Relaxed structures: I4/mcm Mo5Si3(110) on I222 Ag2BaSnS4(001)

3 cells of Mo5Si3(110) on 2 of Ag2BaSnS4(001), with [1-13] along [110]; the film is strained by +0.5% and −2.6% in the plane and +0.8% along its normal. The learned potential PET-MAD placed the film on the substrate, for up to three pairs of terminations. DFT then relaxed up to 6 Å on each side of the interface, with the rest of the substrate held and the rest of the film rigid, and the same atoms of each slab alone.

The interface (24 Ag, 12 Ba, 60 Mo, 48 S, 36 Si and 12 Sn atoms), relaxed in r2SCAN+rVV10:
192
Lattice="6.8451 7.1502 0 -6.8451 7.1502 0 0 0 50.4" pbc="T T F"
S -4.937 5.763 6.595
S 1.908 5.763 6.595
S -1.927 8.564 6.596
S 4.918 8.564 6.596
Ag -0.009 0.015 6.665
Ag -0.009 7.165 6.665
Sn -3.429 7.159 7.841
Sn 3.416 7.159 7.841
Ba 0.001 3.582 8.105
Ba 0.001 10.732 8.105
S -2.082 5.752 9.299
S 4.763 5.752 9.299
S -4.769 8.562 9.311
S 2.076 8.562 9.311
Ag -0.001 0.006 9.621
Ag -0.001 7.156 9.621
Ag -3.425 3.58 10.431
Ag 3.42 3.58 10.431
S -1.383 2.164 10.657
S 1.377 4.994 10.659
S -1.383 9.314 10.657
S 1.376 12.144 10.659
Sn 0 3.575 12.015
Ba -3.423 7.15 12.015
Ba 3.423 7.15 12.015
Sn 0 10.725 12.015
S 1.39 2.184 13.394
S -1.39 4.966 13.394
S 1.39 9.334 13.394
S -1.39 12.116 13.394
Ag -3.423 3.575 13.539
Ag 3.423 3.575 13.539
Ag 0 0 14.537
Ag 0 7.15 14.537
S -4.813 5.759 14.681
S 2.032 5.759 14.681
S -2.032 8.541 14.681
S 4.813 8.541 14.681
Ba 0 3.575 16.06
Sn -3.423 7.15 16.06
Sn 3.423 7.15 16.06
Ba 0 10.725 16.06
S -2.032 5.759 17.439
S 4.813 5.759 17.439
S -4.813 8.541 17.439
S 2.032 8.541 17.439
Ag 0 0 17.583
Ag 0 7.15 17.583
Ag -3.423 3.575 18.581
Ag 3.423 3.575 18.581
S -1.39 2.184 18.726
S 1.39 4.966 18.726
S -1.39 9.334 18.726
S 1.39 12.116 18.726
Sn 0 3.575 20.105
Ba -3.423 7.15 20.105
Ba 3.423 7.15 20.105
Sn 0 10.725 20.105
S 1.39 2.184 21.483
S -1.39 4.966 21.483
S 1.39 9.334 21.483
S -1.39 12.116 21.483
Ag -3.423 3.575 21.628
Ag 3.423 3.575 21.628
Ag 0 0 22.626
Ag 0 7.15 22.626
S -4.813 5.759 22.771
S 2.032 5.759 22.771
S -2.032 8.541 22.771
S 4.813 8.541 22.771
Ba 0 3.575 24.149
Sn -3.423 7.15 24.149
Sn 3.423 7.15 24.149
Ba 0 10.725 24.149
S -4.96 8.477 25.44
S 4.732 5.678 25.52
S -1.998 5.756 25.513
S 1.984 8.54 25.497
Ag -0.044 14.127 25.748
Ag -0.004 7.157 25.799
S -1.677 9.513 26.624
S -1.216 2.097 26.811
Ag 3.109 3.646 26.909
Ag -3.127 3.673 26.96
S 1.512 11.858 27.074
S 1.122 4.945 27.402
Ba -3.546 7.236 27.891
Ba 3.444 7.274 27.977
Sn -0.269 10.564 28.416
Sn -0.648 3.576 28.718
S -0.89 12.972 29.188
S -0.795 7.096 29.416
Ag -4.224 4.551 29.592
Ag 2.458 4.637 29.676
S -4.252 9.053 30.267
S 2.537 9.07 30.274
Si -0.824 5.526 31.143
Mo -2.181 3.229 31.169
Mo 0.488 3.156 31.227
Si -0.814 10.288 31.223
Mo 4.666 5.614 31.274
Mo -2.193 7.911 31.281
Mo 0.556 7.897 31.282
Si 6.001 8.007 31.253
Mo 0.491 12.782 31.255
Mo -5.278 7.885 32.137
Mo 3.615 7.902 32.129
Mo -3.251 10.412 32.052
Mo 1.577 10.396 32.11
Mo -3.21 5.588 32.166
Mo 1.54 5.608 32.216
Mo -0.836 9.133 33.549
Si 3.718 10.323 33.543
Mo -0.833 1.974 33.583
Si 1.475 3.168 33.561
Mo -0.833 4.378 33.568
Si 3.694 5.559 33.614
Mo -0.838 6.729 33.551
Mo 6.012 6.753 33.584
Si -3.152 7.979 33.598
Si 1.489 7.992 33.603
Mo -0.839 11.525 33.553
Si 1.486 12.709 33.6
Mo -3.233 5.563 34.9
Mo 1.562 5.566 34.906
Mo -5.258 7.945 34.913
Mo 3.601 7.953 34.916
Mo -3.264 10.338 34.895
Mo 1.599 10.346 34.895
Si -0.835 10.331 35.848
Si -0.838 5.563 35.867
Si 6.014 7.95 35.871
Mo -2.192 3.18 35.98
Mo 0.522 3.181 35.981
Mo 4.653 5.564 35.988
Mo 0.523 7.95 35.972
Mo -2.189 7.951 35.976
Mo 0.524 12.71 35.987
Si 2.588 4.375 36.973
Si -4.257 6.758 36.973
Si 2.589 6.757 36.978
Si -4.256 9.141 36.978
Si 2.588 9.142 36.973
Si 2.589 11.524 36.978
Mo 0.523 0.796 37.986
Mo -2.189 5.565 37.989
Mo 0.523 5.563 37.986
Mo 4.656 7.948 37.989
Mo -2.189 10.332 37.989
Mo 0.524 10.33 37.986
Si -0.834 3.18 38.106
Si -0.834 7.947 38.106
Si -0.834 12.714 38.106
Mo 1.582 3.182 39.026
Mo -5.263 5.565 39.026
Mo 3.598 5.563 39.026
Mo -3.247 7.947 39.026
Mo 1.582 7.948 39.026
Mo 3.598 10.33 39.026
Mo -0.833 1.99 40.39
Mo -0.832 4.369 40.39
Si -3.149 5.563 40.397
Si 1.484 5.563 40.396
Mo -0.833 6.757 40.39
Mo 6.013 6.752 40.39
Si -5.361 7.947 40.396
Si 3.696 7.946 40.397
Mo -0.832 9.136 40.39
Si -3.15 10.33 40.397
Si 1.484 10.33 40.396
Mo -0.833 11.524 40.39
Mo 1.549 3.181 41.782
Mo -5.296 5.564 41.782
Mo 3.628 5.564 41.787
Mo -3.217 7.947 41.787
Mo 1.549 7.948 41.782
Mo 3.628 10.331 41.787
Mo 0.513 0.796 42.763
Si -0.835 3.179 42.794
Mo -2.188 5.56 42.768
Mo 0.513 5.563 42.763
Si -0.835 7.946 42.794
Mo 4.657 7.943 42.768
Mo -2.188 10.326 42.768
Mo 0.514 10.33 42.763
Si -0.835 12.713 42.794
Si 2.588 4.373 43.822
Si -4.257 6.756 43.822
Si 2.581 6.757 43.821
Si -4.264 9.14 43.821
Si 2.588 9.139 43.822
Si 2.581 11.524 43.821

The strained slab of I4/mcm Mo5Si3(110) alone (60 Mo and 36 Si atoms), relaxed in r2SCAN+rVV10:
96
Lattice="6.8451 7.1502 0 -6.8451 7.1502 0 0 0 25.92" pbc="T T F"
Si -0.859 5.565 6.575
Si 5.986 7.949 6.575
Si -0.859 10.332 6.575
Mo -2.164 3.182 6.824
Mo 0.446 3.182 6.824
Mo 4.681 5.565 6.824
Mo -2.164 7.949 6.824
Mo 0.446 7.949 6.824
Mo 0.446 12.716 6.824
Mo -3.257 5.566 7.669
Mo 1.538 5.565 7.669
Mo -5.307 7.949 7.669
Mo 3.589 7.949 7.669
Mo -3.257 10.333 7.669
Mo 1.538 10.332 7.669
Mo -0.859 1.978 9.041
Mo -0.859 4.386 9.041
Mo -0.859 6.745 9.041
Mo 5.986 6.769 9.041
Mo -0.859 9.153 9.041
Mo -0.859 11.512 9.041
Si 1.461 3.183 9.063
Si 3.666 5.566 9.062
Si -3.179 7.949 9.062
Si 1.461 7.949 9.063
Si 3.666 10.333 9.062
Si 1.461 12.716 9.063
Mo -3.267 5.565 10.38
Mo 1.549 5.566 10.379
Mo -5.296 7.95 10.379
Mo 3.578 7.949 10.38
Mo -3.267 10.332 10.38
Mo 1.549 10.333 10.379
Si -0.859 5.566 11.345
Si 5.986 7.949 11.345
Si -0.859 10.332 11.345
Mo -2.227 3.182 11.445
Mo 0.509 3.182 11.445
Mo 4.618 5.566 11.445
Mo -2.227 7.949 11.445
Mo 0.509 7.949 11.445
Mo 0.51 12.715 11.445
Si 2.563 4.376 12.453
Si -4.282 6.759 12.453
Si 2.564 6.758 12.458
Si -4.281 9.141 12.458
Si 2.563 9.142 12.453
Si 2.564 11.524 12.458
Mo 0.498 0.797 13.466
Mo -2.215 5.565 13.469
Mo 0.498 5.564 13.466
Mo 4.63 7.949 13.469
Mo -2.215 10.332 13.469
Mo 0.498 10.331 13.466
Si -0.859 3.181 13.586
Si -0.859 7.948 13.586
Si -0.859 12.715 13.586
Mo 1.557 3.182 14.505
Mo -5.288 5.565 14.505
Mo 3.573 5.564 14.506
Mo -3.272 7.947 14.506
Mo 1.557 7.949 14.505
Mo 3.573 10.331 14.506
Mo -0.859 1.991 15.869
Mo -0.857 4.369 15.87
Si -3.175 5.563 15.876
Si 1.459 5.564 15.875
Mo -0.858 6.757 15.869
Mo 5.988 6.753 15.87
Si -5.386 7.947 15.875
Si 3.67 7.947 15.876
Mo -0.857 9.136 15.87
Si -3.175 10.33 15.876
Si 1.459 10.331 15.875
Mo -0.859 11.524 15.869
Mo 1.524 3.182 17.262
Mo -5.321 5.565 17.262
Mo 3.603 5.564 17.266
Mo -3.242 7.948 17.266
Mo 1.524 7.948 17.262
Mo 3.603 10.331 17.266
Mo 0.488 0.797 18.243
Mo -2.213 5.56 18.248
Mo 0.488 5.563 18.243
Mo 4.632 7.944 18.248
Mo -2.213 10.327 18.248
Mo 0.488 10.33 18.243
Si -0.86 3.18 18.273
Si -0.86 7.946 18.273
Si -0.86 12.713 18.273
Si 2.563 4.373 19.302
Si -4.282 6.756 19.302
Si 2.556 6.758 19.3
Si -4.289 9.141 19.3
Si 2.563 9.14 19.302
Si 2.556 11.524 19.3

The interface (24 Ag, 12 Ba, 60 Mo, 48 S, 36 Si and 12 Sn atoms), relaxed in r2SCAN+rVV10:
192
Lattice="6.8451 7.1502 0 -6.8451 7.1502 0 0 0 51.2" pbc="T T F"
S -4.937 5.763 6.72
S 1.908 5.763 6.72
S -1.927 8.564 6.72
S 4.918 8.564 6.72
Ag -0.009 0.015 6.789
Ag -0.009 7.165 6.789
Sn -3.429 7.159 7.966
Sn 3.416 7.159 7.966
Ba 0.001 3.582 8.229
Ba 0.001 10.732 8.229
S -2.082 5.752 9.424
S 4.763 5.752 9.424
S -4.769 8.562 9.435
S 2.076 8.562 9.435
Ag -0.001 0.006 9.746
Ag -0.001 7.156 9.746
Ag -3.425 3.58 10.556
Ag 3.42 3.58 10.556
S -1.383 2.164 10.782
S 1.377 4.994 10.784
S -1.383 9.314 10.782
S 1.376 12.144 10.784
Sn 0 3.575 12.14
Ba -3.423 7.15 12.14
Ba 3.423 7.15 12.14
Sn 0 10.725 12.14
S 1.39 2.184 13.519
S -1.39 4.966 13.519
S 1.39 9.334 13.519
S -1.39 12.116 13.519
Ag -3.423 3.575 13.663
Ag 3.423 3.575 13.663
Ag 0 0 14.661
Ag 0 7.15 14.661
S -4.813 5.759 14.806
S 2.032 5.759 14.806
S -2.032 8.541 14.806
S 4.813 8.541 14.806
Ba 0 3.575 16.185
Sn -3.423 7.15 16.185
Sn 3.423 7.15 16.185
Ba 0 10.725 16.185
S -2.032 5.759 17.563
S 4.813 5.759 17.563
S -4.813 8.541 17.563
S 2.032 8.541 17.563
Ag 0 0 17.708
Ag 0 7.15 17.708
Ag -3.423 3.575 18.706
Ag 3.423 3.575 18.706
S -1.39 2.184 18.851
S 1.39 4.966 18.851
S -1.39 9.334 18.851
S 1.39 12.116 18.851
Sn 0 3.575 20.229
Ba -3.423 7.15 20.229
Ba 3.423 7.15 20.229
Sn 0 10.725 20.229
S 1.39 2.184 21.608
S -1.39 4.966 21.608
S 1.39 9.334 21.608
S -1.39 12.116 21.608
Ag -3.423 3.575 21.753
Ag 3.423 3.575 21.753
Ag 0 0 22.751
Ag 0 7.15 22.751
S -4.813 5.759 22.895
S 2.032 5.759 22.895
S -2.032 8.541 22.895
S 4.813 8.541 22.895
Ba 0 3.575 24.274
Sn -3.423 7.15 24.274
Sn 3.423 7.15 24.274
Ba 0 10.725 24.274
S -2.019 5.627 25.486
S 2.013 8.577 25.583
S 4.837 5.819 25.683
S -4.815 8.497 25.723
Ag -6.819 7.138 25.844
Ag -0.004 7.087 25.902
Ag 3.322 10.639 26.602
Ag 3.376 3.544 26.748
S -1.39 9.257 26.753
S 1.276 12.022 26.985
S 1.413 5.025 27.082
S -1.346 2.5 27.353
Ba -3.274 6.672 28.075
Ba 3.372 7.283 28.154
Sn -0.479 10.923 28.347
Sn 0.728 3.485 28.936
Ag -2.619 3.322 29.311
S 1.003 9.217 29.613
S -3.267 9.15 29.692
Ag -2.491 11.584 30.066
S -1.105 5.5 30.187
S 5.787 7.676 30.245
Si 2.352 5.622 31
Si 2.372 10.345 30.974
Si -4.504 8.051 31.088
Si -1.028 2.135 31.892
Mo 0.356 4.43 31.934
Si -1.048 6.955 31.94
Mo -2.447 4.37 31.967
Mo -6.47 6.836 31.999
Mo 4.423 6.757 32.022
Mo -2.435 9.231 32.045
Mo 0.373 9.15 32.037
Si -0.949 11.548 32.041
Mo 1.424 11.655 32.927
Mo 1.337 2.104 33.001
Mo 3.365 4.366 32.985
Mo -3.434 6.739 32.955
Mo 1.391 6.872 32.965
Mo 3.405 9.111 32.953
Mo -1.062 3.242 34.336
Si 1.255 4.438 34.349
Mo -1.027 5.648 34.276
Mo 5.819 8.029 34.266
Si -3.339 4.409 34.362
Si -5.567 6.813 34.371
Si 3.498 6.793 34.384
Mo -1.029 8.01 34.383
Si -3.342 9.165 34.372
Si 1.279 9.232 34.371
Mo -1.019 10.405 34.366
Mo -1.041 12.778 34.353
Mo 1.372 2.045 35.724
Mo 3.397 4.42 35.701
Mo -3.443 6.809 35.701
Mo 1.36 6.814 35.702
Mo 3.398 9.193 35.701
Mo 1.378 11.578 35.702
Si -1.038 2.038 36.629
Si -1.042 6.79 36.648
Si -1.034 11.589 36.654
Mo -2.393 4.434 36.76
Mo 0.325 4.429 36.76
Mo -6.52 6.813 36.76
Mo 4.453 6.818 36.76
Mo -2.393 9.201 36.76
Mo 0.325 9.196 36.76
Si 2.388 3.243 37.77
Si -4.457 5.626 37.77
Si 2.387 5.625 37.775
Si -4.458 8.008 37.775
Si 2.388 8.009 37.77
Si 2.387 10.392 37.775
Mo 0.321 2.049 38.786
Mo -2.392 6.814 38.783
Mo 0.321 6.816 38.786
Mo 4.453 9.198 38.783
Mo -2.392 11.581 38.783
Mo 0.321 11.583 38.786
Si -1.035 4.431 38.903
Si 5.811 6.815 38.903
Si -1.035 9.198 38.903
Mo -3.452 4.432 39.829
Mo 1.381 4.433 39.83
Mo -5.464 6.816 39.83
Mo 3.393 6.815 39.829
Mo -3.452 9.199 39.829
Mo 1.381 9.2 39.83
Si 1.274 2.077 41.179
Mo -1.033 3.247 41.193
Si 3.498 4.401 41.181
Mo -1.04 5.614 41.191
Si -3.347 6.784 41.181
Si 1.274 6.844 41.179
Mo -1.033 8.014 41.193
Mo 5.805 7.998 41.191
Si 3.498 9.168 41.181
Mo -1.04 10.381 41.191
Si 1.274 11.61 41.179
Mo -1.033 12.781 41.193
Mo -3.431 4.36 42.565
Mo 1.363 4.509 42.57
Mo 3.414 6.743 42.565
Mo -5.483 6.893 42.57
Mo -3.431 9.127 42.565
Mo 1.363 9.276 42.57
Mo 0.351 2.075 43.513
Mo -2.407 6.783 43.51
Mo 0.351 6.842 43.513
Mo 4.438 9.166 43.51
Mo -2.407 11.55 43.51
Mo 0.351 11.609 43.513
Si -1.033 4.432 43.575
Si 5.812 6.816 43.575
Si -1.033 9.199 43.575
Si 2.39 3.243 44.492
Si -4.455 5.627 44.492
Si 2.39 8.01 44.492

The strained slab of I4/mcm Mo5Si3(110) alone (60 Mo and 36 Si atoms), relaxed in r2SCAN+rVV10:
96
Lattice="6.8451 7.1502 0 -6.8451 7.1502 0 0 0 26.88" pbc="T T F"
Si 2.395 5.636 6.707
Si -4.45 8.02 6.707
Si 2.395 10.403 6.707
Si -1.028 2.061 7.572
Si -1.028 6.827 7.572
Si -1.028 11.594 7.572
Mo -2.429 4.412 7.731
Mo 0.374 4.475 7.73
Mo 4.416 6.796 7.731
Mo -6.471 6.858 7.73
Mo -2.429 9.179 7.731
Mo 0.374 9.242 7.73
Mo 1.403 2.158 8.636
Mo 3.386 4.346 8.636
Mo -3.459 6.729 8.636
Mo 1.403 6.925 8.636
Mo 3.386 9.113 8.636
Mo 1.403 11.692 8.636
Mo -1.039 3.232 10
Si -3.323 4.414 10.042
Si 1.266 4.473 10.042
Mo -1.018 5.656 10
Si 3.522 6.798 10.042
Si -5.579 6.857 10.042
Mo -1.038 7.999 10
Mo 5.827 8.039 10
Si -3.323 9.181 10.042
Si 1.266 9.24 10.042
Mo -1.018 10.422 10
Mo -1.039 12.766 10
Mo 1.386 2.066 11.353
Mo 3.402 4.439 11.353
Mo -3.443 6.823 11.353
Mo 1.386 6.832 11.353
Mo 3.402 9.206 11.353
Mo 1.386 11.599 11.353
Si -1.028 2.06 12.312
Si -1.028 6.827 12.312
Si -1.028 11.594 12.312
Mo -2.387 4.446 12.425
Mo 0.331 4.441 12.425
Mo -6.514 6.824 12.425
Mo 4.458 6.83 12.425
Mo -2.387 9.213 12.425
Mo 0.331 9.208 12.425
Si 2.394 3.255 13.435
Si -4.451 5.638 13.435
Si 2.393 5.637 13.44
Si -4.452 8.02 13.44
Si 2.394 8.021 13.435
Si 2.393 10.403 13.44
Mo -2.386 6.826 14.448
Mo 4.459 9.21 14.448
Mo -2.386 11.593 14.448
Mo 0.327 2.061 14.451
Mo 0.327 6.828 14.451
Mo 0.327 11.595 14.451
Si -1.029 4.443 14.568
Si 5.816 6.827 14.568
Si -1.029 9.21 14.568
Mo -3.446 4.444 15.494
Mo 1.387 4.445 15.495
Mo -5.458 6.828 15.495
Mo 3.399 6.827 15.494
Mo -3.447 9.21 15.494
Mo 1.387 9.211 15.495
Si 1.28 2.089 16.844
Si 3.504 4.413 16.846
Si -3.341 6.796 16.846
Si 1.28 6.856 16.844
Si 3.504 9.18 16.846
Si 1.28 11.622 16.844
Mo -1.027 3.259 16.858
Mo -1.034 5.626 16.856
Mo -1.027 8.026 16.858
Mo 5.811 8.01 16.856
Mo -1.034 10.393 16.856
Mo -1.027 12.793 16.858
Mo -3.426 4.372 18.23
Mo 1.368 4.521 18.235
Mo 3.42 6.755 18.23
Mo -5.477 6.905 18.235
Mo -3.426 9.139 18.23
Mo 1.368 9.288 18.235
Mo 0.356 2.087 19.178
Si -1.027 4.444 19.24
Mo -2.401 6.795 19.175
Si 5.818 6.827 19.24
Mo 0.356 6.854 19.178
Si -1.027 9.211 19.24
Mo 4.444 9.178 19.175
Mo -2.401 11.562 19.175
Mo 0.357 11.621 19.178
Si 2.396 3.255 20.157
Si -4.449 5.639 20.157
Si 2.396 8.022 20.157

The interface (24 Ag, 12 Ba, 60 Mo, 48 S, 36 Si and 12 Sn atoms), relaxed in r2SCAN+rVV10:
192
Lattice="6.8451 7.1502 0 -6.8451 7.1502 0 0 0 50.4" pbc="T T F"
S -4.937 5.763 6.506
S 1.908 5.763 6.506
S -1.927 8.564 6.507
S 4.918 8.564 6.507
Ag -0.009 0.015 6.576
Ag -0.009 7.165 6.576
Sn -3.429 7.159 7.753
Sn 3.416 7.159 7.753
Ba 0.001 3.582 8.016
Ba 0.001 10.732 8.016
S -2.082 5.752 9.21
S 4.763 5.752 9.21
S -4.769 8.562 9.222
S 2.076 8.562 9.222
Ag -0.001 0.006 9.533
Ag -0.001 7.156 9.533
Ag -3.425 3.58 10.343
Ag 3.42 3.58 10.343
S -1.383 2.164 10.569
S 1.377 4.994 10.571
S -1.383 9.314 10.569
S 1.376 12.144 10.571
Sn 0 3.575 11.927
Ba -3.423 7.15 11.927
Ba 3.423 7.15 11.927
Sn 0 10.725 11.927
S 1.39 2.184 13.305
S -1.39 4.966 13.305
S 1.39 9.334 13.305
S -1.39 12.116 13.305
Ag -3.423 3.575 13.45
Ag 3.423 3.575 13.45
Ag 0 0 14.448
Ag 0 7.15 14.448
S -4.813 5.759 14.593
S 2.032 5.759 14.593
S -2.032 8.541 14.593
S 4.813 8.541 14.593
Ba 0 3.575 15.971
Sn -3.423 7.15 15.971
Sn 3.423 7.15 15.971
Ba 0 10.725 15.971
S -2.032 5.759 17.35
S 4.813 5.759 17.35
S -4.813 8.541 17.35
S 2.032 8.541 17.35
Ag 0 0 17.495
Ag 0 7.15 17.495
Ag -3.423 3.575 18.493
Ag 3.423 3.575 18.493
S -1.39 2.184 18.637
S 1.39 4.966 18.637
S -1.39 9.334 18.637
S 1.39 12.116 18.637
Sn 0 3.575 20.016
Ba -3.423 7.15 20.016
Ba 3.423 7.15 20.016
Sn 0 10.725 20.016
S 1.39 2.184 21.395
S -1.39 4.966 21.395
S 1.39 9.334 21.395
S -1.39 12.116 21.395
Ag -3.423 3.575 21.539
Ag 3.423 3.575 21.539
Ag 0 0 22.537
Ag 0 7.15 22.537
S -4.813 5.759 22.682
S 2.032 5.759 22.682
S -2.032 8.541 22.682
S 4.813 8.541 22.682
Ba 0 3.575 24.061
Sn -3.423 7.15 24.061
Sn 3.423 7.15 24.061
Ba 0 10.725 24.061
S 4.765 5.695 25.425
S -1.972 5.795 25.436
S 1.986 8.501 25.445
S -4.79 8.628 25.369
Ag -0.096 7.306 25.635
Ag 0.024 14.27 25.593
Ag 3.381 10.646 26.381
S -1.485 2.042 26.504
Ag 3.37 3.574 26.504
S 1.551 12.253 26.563
S -1.314 9.579 26.899
S 1.26 4.864 26.998
Ba -3.291 7.316 27.912
Ba 3.38 7.054 27.988
Sn -0.074 11.386 28.246
Sn -0.625 3.538 28.29
S 1.036 1.609 29.081
S 1.511 9.489 29.057
Ag 2.265 3.982 29.185
Ag 3.964 9.758 30.027
S -2.677 5.363 30.239
S -2.52 11.629 30.441
Si 0.84 9.396 31.143
Si 0.79 2.197 31.195
Si 0.743 4.636 31.218
Si 0.855 6.972 31.196
Si -6.171 6.973 31.28
Si 0.737 11.811 31.256
Mo 2.849 3.463 32.236
Mo -4.013 5.827 32.188
Mo -1.312 5.822 32.197
Si 4.203 5.926 32.181
Mo 5.527 8.223 32.247
Mo -1.243 10.567 32.235
Mo 2.873 8.191 32.285
Si -2.651 8.26 32.266
Si -2.637 3.392 32.374
Mo -0.257 3.453 33.247
Mo -5.028 8.188 33.222
Mo -0.255 8.179 33.196
Mo 1.815 10.604 33.239
Mo 1.81 5.82 33.257
Mo -0.271 12.969 33.309
Si -0.345 1.064 34.624
Si 1.898 3.42 34.627
Mo -2.645 4.638 34.637
Mo 4.197 4.65 34.566
Si -4.951 5.834 34.635
Si -0.339 5.84 34.622
Mo -2.646 7.029 34.601
Mo 4.189 7.01 34.63
Si 1.877 8.21 34.63
Mo -2.648 9.397 34.624
Si -0.34 10.552 34.634
Mo 4.19 9.405 34.675
Mo -0.223 3.441 35.973
Mo 1.777 5.817 35.991
Mo -5.08 8.201 35.988
Mo -0.225 8.198 35.983
Mo 1.774 10.591 35.985
Mo -0.231 12.966 36.002
Si -2.649 3.438 36.922
Si 4.196 5.821 36.922
Si -2.649 8.204 36.922
Mo 2.839 3.439 37.04
Mo -4.006 5.823 37.04
Mo -1.289 5.817 37.04
Mo 2.839 8.206 37.04
Mo 5.557 8.201 37.04
Mo -1.288 10.584 37.04
Si 0.774 4.631 38.05
Si -6.071 7.014 38.05
Si 0.774 9.398 38.05
Si 0.774 2.246 38.055
Si 0.774 7.013 38.055
Si 0.774 11.78 38.055
Mo -1.291 3.437 39.062
Mo 2.841 5.822 39.061
Mo 5.554 5.82 39.062
Mo -4.004 8.205 39.061
Mo -1.291 8.204 39.062
Mo 2.841 10.588 39.061
Si -2.647 5.822 39.151
Si 4.198 8.205 39.151
Si -2.647 10.588 39.151
Mo -0.236 1.053 40.113
Mo 1.786 3.439 40.112
Mo -5.059 5.822 40.112
Mo -0.236 5.819 40.113
Mo 1.786 8.206 40.112
Mo -0.236 10.586 40.113
Si -0.324 3.438 41.453
Mo -2.649 4.64 41.459
Mo 4.197 4.618 41.46
Si 1.874 5.82 41.455
Mo -2.649 7.002 41.46
Mo 4.196 7.024 41.459
Si -4.971 8.204 41.455
Si -0.324 8.204 41.453
Mo -2.649 9.407 41.459
Mo 4.197 9.385 41.46
Si 1.874 10.587 41.455
Si -0.324 12.971 41.453
Mo -0.277 1.052 42.824
Mo 1.831 3.439 42.824
Mo -5.014 5.822 42.824
Mo -0.277 5.819 42.824
Mo 1.831 8.206 42.824
Mo -0.277 10.585 42.824
Mo -1.385 3.435 43.683
Mo 2.943 5.819 43.682
Mo 5.46 5.819 43.683
Mo -3.902 8.202 43.682
Mo -1.385 8.202 43.683
Mo 2.943 10.585 43.682
Si -2.644 5.816 43.886
Si 4.202 8.199 43.886
Si -2.644 10.583 43.886

The strained slab of I4/mcm Mo5Si3(110) alone (60 Mo and 36 Si atoms), relaxed in r2SCAN+rVV10:
96
Lattice="6.8451 7.1502 0 -6.8451 7.1502 0 0 0 25.92" pbc="T T F"
Si 0.785 2.274 6.663
Si 0.785 4.657 6.665
Si -6.06 7.041 6.664
Si 0.785 7.041 6.663
Si 0.785 9.424 6.664
Si 0.785 11.808 6.663
Si -2.638 3.466 7.606
Si 4.207 5.849 7.606
Si -2.638 8.232 7.606
Mo 2.865 3.466 7.703
Mo -3.98 5.849 7.703
Mo -1.295 5.849 7.702
Mo 2.865 8.233 7.703
Mo 5.55 8.232 7.702
Mo -1.295 10.616 7.702
Mo -0.256 3.466 8.687
Mo 1.825 5.849 8.687
Mo -5.02 8.233 8.687
Mo -0.256 8.232 8.687
Mo 1.825 10.616 8.687
Mo -0.256 12.999 8.687
Si -0.34 1.082 10.045
Si 1.909 3.466 10.045
Mo -2.638 4.638 10.035
Mo 4.207 4.676 10.035
Si -4.936 5.85 10.045
Si -0.34 5.849 10.045
Mo 4.207 7.022 10.035
Mo -2.638 7.06 10.035
Si 1.909 8.233 10.045
Mo -2.638 9.405 10.035
Mo 4.207 9.443 10.035
Si -0.34 10.616 10.045
Mo -0.208 3.465 11.397
Mo 1.776 5.851 11.397
Mo -5.069 8.234 11.397
Mo -0.208 8.232 11.397
Mo 1.776 10.617 11.397
Mo -0.208 12.998 11.397
Si -2.639 3.466 12.337
Si 4.206 5.85 12.337
Si -2.639 8.233 12.337
Mo 2.849 3.468 12.455
Mo -1.279 5.846 12.455
Mo -3.996 5.851 12.455
Mo 2.849 8.235 12.455
Mo 5.566 8.23 12.455
Mo -1.279 10.613 12.455
Si 0.783 2.275 13.47
Si 0.784 4.66 13.465
Si -6.061 7.043 13.465
Si 0.783 7.042 13.47
Si 0.784 9.427 13.465
Si 0.783 11.809 13.47
Mo -1.281 3.466 14.476
Mo 5.564 5.849 14.476
Mo 2.851 5.85 14.476
Mo -3.995 8.234 14.476
Mo -1.281 8.233 14.476
Mo 2.85 10.617 14.476
Si -2.638 5.85 14.566
Si 4.207 8.234 14.566
Si -2.638 10.617 14.566
Mo -0.227 1.081 15.528
Mo 1.796 3.468 15.527
Mo -0.227 5.848 15.528
Mo -5.049 5.851 15.527
Mo 1.796 8.234 15.527
Mo -0.227 10.615 15.528
Si -0.315 3.466 16.868
Mo 4.206 4.647 16.875
Mo -2.64 4.669 16.874
Si 1.884 5.849 16.87
Mo -2.639 7.03 16.875
Mo 4.205 7.052 16.874
Si -4.961 8.232 16.87
Si -0.315 8.233 16.868
Mo -2.64 9.436 16.874
Mo 4.206 9.414 16.875
Si 1.884 10.616 16.87
Si -0.315 13 16.868
Mo -0.268 1.081 18.239
Mo 1.84 3.468 18.239
Mo -0.268 5.847 18.239
Mo -5.005 5.851 18.239
Mo 1.84 8.235 18.239
Mo -0.268 10.614 18.239
Mo -1.376 3.464 19.098
Mo 2.952 5.847 19.097
Mo 5.469 5.847 19.098
Mo -3.893 8.231 19.097
Mo -1.376 8.231 19.098
Mo 2.952 10.614 19.097
Si -2.634 5.845 19.301
Si 4.211 8.228 19.301
Si -2.634 10.611 19.301
